Relaxed crystal structures

TlCl (Pm-3m), relaxed in optB86b-vdW:
{"group": "Pm-3m", "cell": {"a": 3.814}, "sites": [["Tl", "1a", 0, 0, 0], ["Cl", "1b", 0.5, 0.5, 0.5]]}

TlF (P4/nmm), relaxed in optB86b-vdW:
{"group": "P4/nmm", "origin": 2, "cell": {"a": 3.74, "c": 6.119}, "sites": [["Tl", "2c", 0.25, 0.25, 0.2577], ["F", "2c", 0.25, 0.25, 0.8547]]}

PbClF (P4/nmm), relaxed in optB86b-vdW:
{"group": "P4/nmm", "origin": 2, "cell": {"a": 4.105, "c": 7.233}, "sites": [["Pb", "2c", 0.25, 0.25, 0.2073], ["Cl", "2c", 0.25, 0.25, 0.647], ["F", "2a", 0.75, 0.25, 0]]}

KTlF2 (P4/mmm), relaxed in optB86b-vdW:
{"group": "P4/mmm", "cell": {"a": 3.877, "c": 5.453}, "sites": [["Tl", "1a", 0, 0, 0], ["K", "1d", 0.5, 0.5, 0.5], ["F", "1c", 0.5, 0.5, 0], ["F", "1b", 0, 0, 0.5]]}

TlF (Pbcm), relaxed in optB86b-vdW:
{"group": "Pbcm", "cell": {"a": 6.07, "b": 5.441, "c": 5.205}, "sites": [["Tl", "4d", 0.2581, 1.0115, 0.25], ["F", "4d", 0.8529, 0.0552, 0.25]]}

TlF (P213), relaxed in optB86b-vdW:
{"group": "P2_13", "cell": {"a": 5.555}, "sites": [["Tl", "4a", -0.0247, -0.0247, -0.0247], ["F", "4a", 0.5806, 0.5806, 0.5806]]}

TlF (Fm-3m), relaxed in optB86b-vdW:
{"group": "Fm-3m", "cell": {"a": 5.584}, "sites": [["Tl", "4a", 0, 0, 0], ["F", "4b", 0.5, 0.5, 0.5]]}

TlCl (Cmcm), relaxed in optB86b-vdW:
{"group": "Cmcm", "cell": {"a": 4.17, "b": 11.951, "c": 4.816}, "sites": [["Tl", "4c", 0, 0.3867, 0.25], ["Cl", "4c", 0, 0.1359, 0.25]]}
